Relaxed surfaces of GaBeSiN3 (Cc)

Miller indices refer to the conventional cell with roughly a = 8.9 Å, b = 5.2 Å, c = 4.8 Å, beta = 90.1°. A slab's termination, or an adsorbate's site, needn't be the most stable one. Unless it was free, the lattice is the bulk crystal's, which may come from another functional.

A (010) slab (8 Be, 8 Ga, 24 N and 8 Si atoms), relaxed in r2SCAN:
48
Lattice="4.8304 0 0 -0.0257 8.9484 0 0 0 22.7011" pbc="T T F"
N 4.133 7.338 7.032
N 4.103 1.606 7.086
N 4.332 4.459 7.201
Be 2.551 1.484 7.346
Ga 2.515 4.507 7.291
Si 2.542 7.428 7.357
Ga 4.804 0.015 7.738
Si 4.762 2.949 7.848
Be 4.794 5.974 7.82
N 1.875 8.94 7.772
N 1.702 6.078 7.901
N 1.725 2.87 7.988
N 4.151 2.889 9.568
N 4.141 6.083 9.599
Ga 2.413 0.048 9.729
Si 2.387 2.939 9.675
Be 2.417 5.972 9.664
N 4.319 8.932 9.747
N 1.907 4.459 10.358
Ga 4.792 4.511 10.432
Be 4.821 1.506 10.509
N 1.752 1.616 10.55
Si 4.761 7.42 10.457
N 1.71 7.36 10.573
N 4.125 7.36 12.128
Be 2.406 1.506 12.192
N 4.167 1.616 12.151
Si 2.346 7.42 12.244
Ga 2.377 4.511 12.269
N 4.322 4.459 12.343
Ga 4.829 0.048 12.972
Si 4.802 2.939 13.026
Be 0.002 5.972 13.037
N 1.903 8.932 12.954
N 1.736 2.889 13.133
N 1.726 6.083 13.102
N 4.14 2.87 14.713
N 4.117 6.078 14.801
Si 2.347 2.949 14.853
Be 2.379 5.974 14.881
N 4.29 8.94 14.929
Ga 2.389 0.015 14.963
Si 0.127 7.428 15.345
Be 0.136 1.484 15.355
Ga 0.1 4.507 15.41
N 1.917 4.459 15.5
N 1.688 1.606 15.615
N 1.718 7.338 15.669

A (100) slab (6 Be, 6 Ga, 18 N and 6 Si atoms), relaxed in r2SCAN with the first 12 atoms held:
36
Lattice="4.8304 0 0 0 5.147 0 0 0 25.8982" pbc="T T F"
Ga 2.422 0.903 11.444
Ga 0.007 4.244 11.444
N 4.364 0.978 11.501
N 1.949 4.169 11.501
Si 4.821 1.697 13.017
Si 2.406 3.45 13.017
N 1.76 1.807 13.066
N 4.175 3.34 13.066
N 4.212 0.799 14.345
N 1.797 4.348 14.345
Be 2.454 0.811 14.454
Be 0.039 4.336 14.454
N 1.89 1.607 6.991
N 4.305 3.54 6.991
Ga 0.029 1.74 7.073
Ga 2.445 3.407 7.073
N 4.116 0.746 8.547
Si 2.355 0.884 8.518
Si 4.77 4.263 8.518
N 1.701 4.401 8.547
N 1.772 1.775 9.854
N 4.187 3.372 9.854
Be 0.027 1.777 10.036
Be 2.442 3.37 10.036
N 1.965 1.573 15.941
Ga 0.019 1.682 15.941
Ga 2.435 3.465 15.941
N 4.38 3.574 15.941
N 4.159 0.765 17.544
Si 2.387 0.874 17.536
Si 4.802 4.273 17.536
N 1.744 4.382 17.544
N 1.693 1.846 18.705
Be 0.094 1.915 18.659
Be 2.509 3.232 18.659
N 4.108 3.301 18.705

A (110) slab (6 Be, 6 Ga, 18 N and 6 Si atoms), relaxed in r2SCAN with the first 12 atoms held:
36
Lattice="4.8304 0 0 -0.0129 5.1615 0 0 0 26.0623" pbc="T T F"
N 4.186 4.36 11.432
Si 4.808 0.797 11.548
Be 2.428 4.271 11.496
N 1.747 0.809 11.668
N 1.936 3.343 12.935
N 4.162 1.573 12.997
Ga -0.006 3.43 12.971
Si 2.393 1.671 13.067
N 1.784 0.968 14.507
Ga 2.409 4.331 14.537
Be 0.026 0.867 14.552
N 4.351 4.319 14.631
N 4.057 1.8 6.983
N 1.666 3.33 7.231
Be 2.481 1.865 7.297
Si 0.019 3.194 7.321
N 1.893 0.783 8.438
N 4.084 4.227 8.424
Ga 4.798 0.841 8.487
Si 2.325 4.274 8.541
N 1.769 3.578 10.016
Ga 2.396 1.769 10.115
N 4.345 1.754 10.141
Be 0.047 3.432 10.2
N 4.213 1.747 15.871
Be 2.459 1.682 15.985
Si 4.814 3.342 16.019
N 1.757 3.385 16.085
N 1.949 0.749 17.393
Ga 0.011 0.823 17.536
N 4.157 4.13 17.45
Si 2.383 4.248 17.543
Be 0.129 3.198 18.776
Ga 2.556 1.85 18.915
N 1.704 3.493 18.885
N 4.363 1.736 19.099

A (310) slab (8 Be, 8 Ga, 24 N and 8 Si atoms), relaxed in r2SCAN with the first 24 atoms held:
48
Lattice="4.8304 0 0 -0.0129 8.9232 0 0 0 22.6944" pbc="T T F"
Be 0.026 0.034 9.64
N 1.784 0.099 9.551
N 1.936 5.823 9.582
Ga -0.006 5.916 9.57
Si 4.808 2.924 9.654
N 1.747 2.995 9.752
N 4.199 1.482 10.352
Be 2.441 1.437 10.453
N 4.162 4.321 10.52
Si 2.393 4.441 10.533
Ga 2.409 7.479 10.476
N 4.351 7.516 10.563
N 1.784 4.552 12.131
Ga 0.007 1.446 12.151
N 1.949 1.353 12.162
Be 0.026 4.487 12.221
Si 4.808 7.377 12.235
N 1.747 7.448 12.333
N 4.199 5.935 12.933
Be 2.441 5.89 13.033
Ga 2.422 3.009 13.056
N 4.364 3.046 13.144
N 4.162 8.774 13.101
Si 2.393 8.894 13.114
N 1.914 1.387 7.01
N 1.671 4.612 6.982
Ga 0.102 1.499 7.191
N 1.702 7.462 7.205
Be 0.159 4.533 7.278
Si 0.075 7.354 7.331
Ga 2.376 3.126 7.731
Be 2.371 5.884 7.68
N 4.127 5.939 7.716
N 4.105 8.798 7.812
Si 2.325 8.91 7.893
N 4.306 3.08 7.96
N 1.782 0.109 14.744
Ga 4.805 6 14.825
Si 4.77 2.855 14.874
N 1.902 5.854 14.859
Be 0.039 0.046 15.044
N 1.73 2.963 14.987
Be 2.58 1.449 15.341
Si 2.529 4.405 15.393
N 4.141 1.466 15.501
N 4.154 4.324 15.601
Ga 2.601 7.553 15.568
N 4.394 7.533 15.792
